Relaxed structures from a DFT study of As on Ga's site at the Ga core of the 90° Shockley partial in GaAs (F-43m)

They can include metastable forms and reference structures, such as a clean host or a free molecule. Learned potentials proposed many of the starting structures, and made any amorphous part.

The defect in the dipole's cell (As289Ga287), relaxed in r2SCAN:
576
Lattice="19.6274 -19.6999 0.0151 21.968 19.6999 -0.0305 0 0 16.0337" pbc="T T T"
As 20.419 -16.828 0.024
Ga 22.693 -15.987 0.037
As 15.668 -13.541 0.026
As 22.61 -13.538 0.014
Ga 17.983 -12.714 0.025
Ga 24.893 -12.696 0.004
As 10.98 -10.264 0.03
As 17.96 -10.252 0.015
Ga 13.31 -9.426 0.007
Ga 20.277 -9.433 0.011
As 20.316 -6.976 0.007
Ga 22.635 -6.156 -0.001
Ga 29.465 -6.248 0.003
Ga 8.593 -6.131 0.021
Ga 15.701 -6.143 0.004
As 8.507 -3.661 0.023
As 15.831 -3.684 -0.002
As 22.756 -3.698 -0.006
As 36.186 -3.736 0.025
Ga 3.813 -2.87 0.025
Ga 18.193 -2.867 -0.001
As 18.529 -0.422 -0.002
As 38.161 -0.43 0.007
Ga 1.13 0.417 0.02
As 35.425 2.808 0.022
As 7.636 2.904 0.013
As 21.146 2.87 -0.008
As 14.367 3.004 0.001
Ga 23.483 3.701 -0.014
Ga 37.725 3.693 0.012
Ga 16.654 3.763 0
As 30.602 6.093 0.022
As 16.715 6.195 0.002
As 23.588 6.158 -0.007
Ga 32.942 6.937 0.015
Ga 19.011 7.003 -0.006
Ga 25.921 6.966 -0.004
As 19.024 9.449 -0.001
As 25.95 9.431 -0.003
Ga 14.433 10.231 0.017
Ga 28.276 10.248 0.009
Ga 21.324 10.27 -0.008
As 21.282 12.724 -0.008
As 28.247 12.719 -0.001
Ga 16.665 13.523 0.003
Ga 23.584 13.543 -0.008
As 23.479 16 -0.015
Ga 18.82 16.816 -0.002
Ga 31.746 -3.006 0.108
As 3.497 -0.412 0.062
Ga 35.799 0.331 0.076
Ga 7.914 0.448 0.06
Ga 30.597 3.6 0.061
As 14.394 12.663 0.05
Ga 13.897 0.622 0.275
As 32.203 -0.685 0.429
Ga 11.662 0.624 1.33
As 12.246 -3.575 1.865
As 28.74 -0.485 1.938
Ga 24.326 0.416 1.928
As 10.977 2.937 1.915
As 16.971 -16.826 2.033
Ga 19.263 -15.991 2.032
As 19.163 -13.536 2.022
As 26.046 -13.499 1.995
Ga 14.461 -12.755 2.032
Ga 21.461 -12.712 2.019
As 14.462 -10.267 2.019
As 21.431 -10.26 2.011
As 28.308 -10.249 1.985
Ga 30.621 -9.49 1.997
Ga 9.815 -9.4 2.033
Ga 16.793 -9.435 2.022
Ga 23.733 -9.44 2.005
As 30.61 -7.071 1.992
As 16.835 -6.965 2.023
As 23.759 -6.99 2.002
As 9.826 -6.9 2.021
Ga 19.172 -6.151 2.013
Ga 26.063 -6.18 1.993
Ga 12.176 -6.062 1.951
As 5.026 -3.675 2.034
As 19.301 -3.691 2.016
As 26.15 -3.729 1.99
Ga 21.642 -2.861 1.998
Ga 28.455 -2.939 1.983
Ga 14.691 -2.808 1.981
Ga 35.091 -2.836 2.037
As 21.963 -0.413 1.983
Ga 17.504 0.419 2.028
Ga 39.297 0.416 1.992
As 4.229 2.875 2.011
As 17.722 2.874 2.002
As 24.641 2.865 1.98
Ga 34.173 3.532 2.04
Ga 20.029 3.705 1.998
Ga 27.021 3.653 1.984
Ga 6.472 3.768 1.994
Ga 13.222 3.837 1.976
As 27.093 6.129 1.994
As 34.102 6.051 2.012
As 13.278 6.25 2.002
As 20.132 6.159 1.998
Ga 29.443 6.928 2.033
Ga 8.702 7.028 1.955
Ga 15.584 7.003 2.006
Ga 22.443 6.987 1.997
As 15.583 9.435 2.015
As 22.474 9.445 1.998
As 29.463 9.423 2.013
Ga 17.872 10.263 2.002
Ga 24.789 10.266 2
As 17.827 12.708 2.001
As 24.76 12.729 1.999
Ga 20.114 13.534 1.997
Ga 27.076 13.559 2.006
As 20.005 15.982 1.989
Ga 22.283 16.816 1.988
As 21.998 19.275 1.984
Ga 32.885 -6.229 2.084
As 32.854 -3.807 2.132
Ga 7.34 -2.801 2.071
As 15.212 -0.398 2.061
As 34.632 -0.45 2.056
Ga 4.652 0.432 2.071
As 31.723 2.729 2.092
As 7.035 -0.341 2.19
Ga 31.047 0.326 2.273
As 11.761 -0.366 3.642
Ga 11.183 -2.755 3.918
Ga 27.638 0.385 3.902
Ga 35.945 0.38 3.894
Ga 9.855 3.817 3.939
As 9.852 6.242 3.944
As 20.43 -16.825 4.035
Ga 22.711 -15.989 4.033
As 15.684 -13.536 4.029
As 22.614 -13.54 4.021
Ga 17.996 -12.712 4.025
Ga 24.901 -12.714 4.014
As 10.978 -10.266 4.032
As 17.97 -10.253 4.02
As 24.865 -10.273 4.009
Ga 27.159 -9.468 3.993
Ga 13.299 -9.394 4.012
Ga 20.284 -9.435 4.015
As 20.321 -6.98 4.012
As 27.159 -7.04 3.996
As 13.32 -6.901 3.99
Ga 29.468 -6.318 3.991
Ga 22.637 -6.159 4.006
Ga 15.676 -6.111 4.024
Ga 8.667 -6.011 4.031
As 29.469 -3.91 3.971
As 22.752 -3.704 4.001
As 36.238 -3.738 4.011
As 15.774 -3.643 4.032
As 8.696 -3.497 4.035
Ga 3.78 -2.883 4.026
Ga 25.069 -2.882 3.991
Ga 18.158 -2.847 4.016
As 3.458 -0.424 4.021
As 25.333 -0.43 3.975
As 38.279 -0.427 4.029
Ga 1.135 0.422 4.012
Ga 14.06 0.404 4.048
Ga 20.864 0.422 4.016
As 28.154 2.813 4.01
As 35.453 2.83 4.035
As 14.292 2.875 3.957
As 21.156 2.873 3.998
As 7.576 2.997 4
Ga 16.59 3.695 3.999
Ga 23.494 3.699 3.987
Ga 37.747 3.703 4.005
As 16.687 6.147 4.005
As 23.599 6.162 3.995
Ga 32.941 6.933 4.011
Ga 12.144 7.034 4.002
Ga 18.988 6.973 4.001
Ga 25.932 6.98 3.993
As 19.011 9.424 4.001
As 12.135 9.455 4.002
As 25.97 9.453 3.999
Ga 14.442 10.229 4.022
Ga 21.311 10.255 4.003
Ga 28.301 10.29 4.007
As 14.421 12.655 4.043
As 21.271 12.708 4.002
As 28.305 12.779 4.002
Ga 16.69 13.522 4.012
Ga 23.57 13.529 4.001
As 23.456 15.984 3.996
Ga 18.872 16.818 4.005
As 18.514 -0.404 4.074
Ga 30.592 3.57 4.089
As 30.602 6.073 4.057
Ga 31.696 -3.035 4.151
Ga 8.076 0.611 4.296
As 31.217 -0.634 4.635
Ga 10.314 0.609 5.326
As 28.904 -0.611 5.734
As 34.884 -0.453 5.925
As 10.95 2.927 5.908
As 16.969 -16.823 6.047
Ga 19.264 -15.989 6.04
As 19.162 -13.534 6.033
As 26.047 -13.5 6.029
Ga 14.503 -12.705 6.028
Ga 21.462 -12.712 6.025
As 21.43 -10.259 6.022
As 14.48 -10.233 6.014
As 28.313 -10.25 5.996
Ga 30.616 -9.465 6.019
Ga 9.814 -9.401 6.033
Ga 16.809 -9.423 6.021
Ga 23.734 -9.444 6.015
As 16.848 -6.962 6.014
As 23.759 -6.995 6.012
As 30.611 -7.041 6.019
As 9.824 -6.903 6.032
Ga 26.065 -6.195 6.003
Ga 12.17 -6.057 6.012
Ga 19.18 -6.15 6.014
As 26.141 -3.751 5.998
As 4.997 -3.707 6.02
As 19.307 -3.695 6.009
As 12.226 -3.565 6.008
Ga 28.445 -3.005 5.954
Ga 21.645 -2.866 6.005
Ga 35.102 -2.914 6.007
Ga 7.298 -2.822 6.016
As 21.964 -0.418 6.014
Ga 24.283 0.434 5.989
Ga 39.359 0.43 6.016
As 4.226 2.882 6.023
As 17.699 2.87 6.008
As 24.622 2.879 5.999
Ga 13.242 3.727 5.968
Ga 20.021 3.693 5.999
Ga 26.987 3.69 5.984
Ga 34.257 3.682 6.033
Ga 6.484 3.765 6.015
As 13.264 6.171 5.987
As 20.125 6.152 6.004
As 27.08 6.154 6.004
As 34.154 6.15 6.019
Ga 8.709 7.018 5.96
Ga 15.563 6.976 6.008
Ga 22.44 6.976 5.999
Ga 29.429 6.955 6.031
As 15.577 9.415 6.021
As 22.469 9.434 6.005
As 29.457 9.44 6.017
Ga 17.872 10.239 6.006
Ga 24.785 10.25 6.004
As 17.838 12.681 6.004
As 24.75 12.711 6.003
Ga 20.121 13.527 6.012
Ga 27.062 13.536 5.999
As 20.02 15.978 6.011
Ga 22.298 16.819 6.011
As 22.059 19.283 6.021
Ga 32.909 -6.262 6.063
As 32.881 -3.835 6.11
Ga 14.639 -2.781 6.058
As 6.746 -0.409 6.106
Ga 4.47 0.424 6.059
Ga 17.327 0.427 6.07
As 31.928 2.804 6.111
As 14.931 -0.332 6.196
Ga 32.621 0.414 6.339
As 10.204 -0.391 7.638
Ga 27.881 0.404 7.843
Ga 10.821 -2.784 7.918
As 25.482 -0.422 7.922
Ga 35.935 0.374 7.928
Ga 9.88 3.796 7.914
As 20.426 -16.822 8.05
Ga 22.7 -15.979 8.024
As 15.674 -13.532 8.039
As 22.619 -13.528 8.032
Ga 17.99 -12.708 8.036
Ga 24.906 -12.69 8.026
As 10.978 -10.255 8.041
As 17.964 -10.247 8.03
As 24.883 -10.247 8.023
Ga 13.308 -9.419 8.022
Ga 20.281 -9.429 8.024
Ga 27.184 -9.434 8.001
As 20.319 -6.972 8.022
As 27.204 -6.99 8.007
As 13.349 -6.941 7.996
Ga 22.638 -6.153 8.015
Ga 29.511 -6.195 8.017
Ga 8.592 -6.127 8.038
Ga 15.698 -6.141 8.021
As 36.23 -3.784 8.006
As 8.507 -3.659 8.034
As 15.826 -3.683 8.013
As 22.759 -3.695 8.009
As 29.568 -3.743 7.999
Ga 3.811 -2.879 8.039
Ga 18.186 -2.865 8.017
Ga 25.081 -2.863 7.991
As 18.519 -0.42 8.022
As 38.247 -0.434 8.004
Ga 20.845 0.425 8.002
As 28.19 2.846 7.962
As 35.447 2.819 8.035
As 7.642 2.884 7.989
As 21.142 2.873 8.009
As 14.367 3.005 8.004
Ga 23.479 3.704 8.002
Ga 37.751 3.706 8.025
Ga 16.653 3.761 8.012
As 30.604 6.094 8.03
As 9.847 6.219 7.956
As 16.714 6.194 8.014
As 23.584 6.161 8.01
Ga 12.148 6.996 7.984
Ga 19.01 7.001 8.011
Ga 25.918 6.967 8.012
Ga 32.938 6.95 8.018
As 12.138 9.42 7.993
As 19.023 9.446 8.016
As 25.948 9.432 8.014
Ga 14.437 10.219 8.026
Ga 28.274 10.25 8.022
Ga 21.324 10.263 8.013
As 21.283 12.715 8.017
As 28.246 12.72 8.011
Ga 16.691 13.48 8.006
Ga 23.584 13.535 8.013
As 23.479 15.991 8.016
Ga 18.853 16.801 8.012
As 3.474 -0.423 8.107
Ga 1.139 0.424 8.084
Ga 7.935 0.422 8.06
Ga 30.604 3.6 8.061
As 14.407 12.651 8.058
Ga 31.885 -3.013 8.172
Ga 13.912 0.623 8.283
As 32.448 -0.624 8.643
Ga 11.656 0.637 9.285
As 34.698 -0.609 9.796
As 12.242 -3.566 9.874
As 28.76 -0.472 9.911
Ga 24.324 0.421 9.941
As 10.988 2.943 9.892
Ga 6.469 3.722 9.945
Ga 19.269 -15.981 10.049
As 19.16 -13.529 10.039
As 26.055 -13.534 10.025
Ga 14.462 -12.751 10.043
Ga 21.458 -12.704 10.028
As 14.461 -10.264 10.032
As 21.433 -10.253 10.026
As 28.305 -10.264 10.003
Ga 30.616 -9.505 10.008
Ga 9.816 -9.402 10.049
Ga 16.793 -9.435 10.036
Ga 23.736 -9.433 10.022
As 30.604 -7.084 10.009
As 16.835 -6.965 10.038
As 23.766 -6.984 10.017
As 9.831 -6.904 10.033
Ga 19.171 -6.151 10.028
Ga 26.072 -6.172 10.006
Ga 12.178 -6.057 9.969
As 19.299 -3.691 10.03
As 26.162 -3.718 9.995
Ga 35.104 -3.024 10.026
Ga 21.639 -2.859 10.01
Ga 28.471 -2.928 9.996
Ga 14.689 -2.815 9.999
As 21.963 -0.411 9.998
Ga 39.262 0.425 10.031
As 4.208 2.895 10.03
As 17.718 2.875 10.019
As 24.639 2.868 9.994
Ga 34.148 3.558 10.028
Ga 20.027 3.706 10.018
Ga 27.02 3.653 9.999
Ga 13.234 3.839 9.979
As 27.092 6.129 10.008
As 34.097 6.067 10.017
As 13.278 6.249 10.011
As 20.13 6.161 10.017
Ga 29.44 6.933 10.041
Ga 8.706 7.01 9.957
Ga 15.586 6.998 10.019
Ga 22.443 6.986 10.017
As 15.584 9.428 10.029
As 22.475 9.445 10.02
As 29.462 9.426 10.025
Ga 17.874 10.255 10.023
Ga 24.791 10.265 10.019
As 17.827 12.699 10.028
As 24.763 12.729 10.021
Ga 20.114 13.527 10.021
Ga 27.082 13.556 10.021
As 20 15.978 10.021
Ga 22.278 16.814 10.015
As 21.959 19.272 10.024
As 16.975 -16.819 10.053
Ga 32.893 -6.304 10.104
As 5.027 -3.67 10.055
Ga 7.361 -2.849 10.1
As 15.198 -0.402 10.086
Ga 17.496 0.42 10.056
Ga 4.559 0.463 10.108
As 31.702 2.76 10.115
As 32.856 -3.883 10.197
As 6.957 -0.352 10.199
Ga 31.031 0.365 10.35
As 11.712 -0.367 11.641
Ga 11.196 -2.773 11.941
Ga 27.661 0.376 11.912
Ga 9.9 3.792 11.912
Ga 22.696 -15.965 12.049
As 15.665 -13.548 12.044
As 22.602 -13.526 12.038
Ga 17.983 -12.72 12.042
Ga 24.896 -12.723 12.026
As 10.979 -10.269 12.047
As 17.962 -10.26 12.036
As 24.863 -10.281 12.023
Ga 27.157 -9.477 12.009
Ga 13.3 -9.398 12.029
Ga 20.278 -9.44 12.03
As 20.319 -6.983 12.026
As 27.153 -7.048 12.011
As 13.324 -6.903 12.005
Ga 29.463 -6.331 12.01
Ga 22.634 -6.157 12.018
Ga 15.68 -6.114 12.042
Ga 8.673 -6.046 12.048
As 29.452 -3.921 11.986
As 22.751 -3.703 12.009
As 15.778 -3.645 12.049
As 8.72 -3.521 12.049
Ga 3.778 -2.887 12.047
Ga 25.067 -2.879 11.996
Ga 18.163 -2.848 12.033
As 3.408 -0.431 12.049
As 25.346 -0.428 11.978
As 38.067 -0.432 11.973
Ga 1.083 0.423 12.045
Ga 20.87 0.422 12.035
Ga 35.668 0.394 11.987
As 28.152 2.812 12.025
As 35.404 2.848 12.027
As 14.289 2.879 11.971
As 21.157 2.873 12.016
As 7.585 2.994 12.033
Ga 16.595 3.696 12.018
Ga 23.496 3.698 12.006
Ga 37.735 3.69 12.016
As 16.685 6.148 12.024
As 9.841 6.218 11.959
As 23.6 6.16 12.013
Ga 32.939 6.932 12.03
Ga 12.142 7.015 12.013
Ga 18.988 6.974 12.022
Ga 25.934 6.976 12.012
As 12.125 9.436 12.016
As 19.009 9.427 12.026
As 25.972 9.449 12.017
Ga 14.439 10.198 12.042
Ga 21.311 10.254 12.023
Ga 28.303 10.283 12.025
As 21.268 12.709 12.026
As 28.305 12.775 12.02
Ga 16.676 13.502 12.039
Ga 23.57 13.528 12.021
As 23.453 15.984 12.02
Ga 18.831 16.817 12.018
As 20.423 -16.821 12.055
As 36.208 -3.75 12.07
As 18.516 -0.405 12.093
Ga 14.048 0.412 12.066
Ga 30.571 3.606 12.114
As 30.593 6.095 12.07
As 14.414 12.619 12.075
Ga 31.673 -3.049 12.188
As 8.103 0.597 12.243
As 31.147 -0.647 12.612
Ga 10.639 0.626 13.544
As 28.871 -0.64 13.767
As 10.947 2.99 13.945
As 26.047 -13.516 14.035
Ga 21.446 -12.717 14.048
As 21.419 -10.265 14.039
As 28.305 -10.267 14.012
As 14.479 -10.24 14.031
Ga 30.609 -9.482 14.035
Ga 16.807 -9.428 14.039
Ga 23.723 -9.449 14.026
As 30.592 -7.063 14.038
As 16.85 -6.966 14.031
As 23.745 -7.001 14.024
Ga 19.183 -6.153 14.03
Ga 26.05 -6.207 14.016
Ga 12.176 -6.072 14.03
As 26.11 -3.762 14.007
As 5.013 -3.687 14.039
As 19.313 -3.698 14.024
As 12.239 -3.577 14.025
Ga 28.412 -3.038 13.975
Ga 7.337 -2.854 14.011
Ga 21.651 -2.867 14.019
As 34.718 -0.45 14.035
As 21.98 -0.42 14.027
Ga 24.304 0.427 14.005
Ga 39.202 0.411 14.011
Ga 4.444 0.463 14.038
As 4.207 2.905 14.038
As 17.699 2.871 14.028
As 24.625 2.874 14.017
Ga 13.28 3.743 13.993
Ga 20.023 3.693 14.018
Ga 26.989 3.682 14.008
As 27.082 6.148 14.023
As 34.148 6.143 14.036
As 13.263 6.181 14.009
As 20.128 6.153 14.023
Ga 8.709 7.003 13.983
Ga 15.569 6.977 14.03
Ga 22.444 6.977 14.018
As 15.574 9.413 14.048
As 22.475 9.437 14.023
As 29.458 9.439 14.037
Ga 17.866 10.248 14.03
Ga 24.792 10.255 14.021
As 17.823 12.694 14.04
As 24.759 12.72 14.02
Ga 20.106 13.538 14.027
Ga 27.076 13.542 14.02
As 19.994 15.993 14.027
Ga 22.274 16.826 14.022
As 21.951 19.283 14.016
As 16.942 -16.828 14.058
Ga 19.246 -15.997 14.057
As 19.146 -13.541 14.051
Ga 14.497 -12.712 14.05
Ga 9.818 -9.414 14.054
As 9.83 -6.914 14.054
Ga 32.889 -6.282 14.083
As 32.834 -3.865 14.138
Ga 35.035 -2.902 14.061
Ga 14.651 -2.781 14.076
As 6.767 -0.375 14.061
Ga 17.327 0.428 14.088
As 31.887 2.836 14.117
Ga 34.223 3.672 14.069
Ga 6.468 3.75 14.093
Ga 29.428 6.956 14.057
As 14.921 -0.328 14.213
Ga 32.394 0.427 14.37
As 10.185 -0.419 15.708
Ga 10.834 -2.83 15.938
As 25.49 -0.429 15.949
Ga 27.894 0.391 15.887
As 24.865 -10.259 16.029
Ga 27.164 -9.459 16.017
As 27.167 -7.026 16.022
As 13.353 -6.948 16.015
As 29.481 -3.824 16.013
Ga 25.079 -2.869 16.015
Ga 20.856 0.421 16.013
As 28.189 2.839 15.987
Ga 9.875 3.807 15.99
As 9.847 6.227 15.986
Ga 12.15 7.001 16.014
As 12.136 9.424 16.014
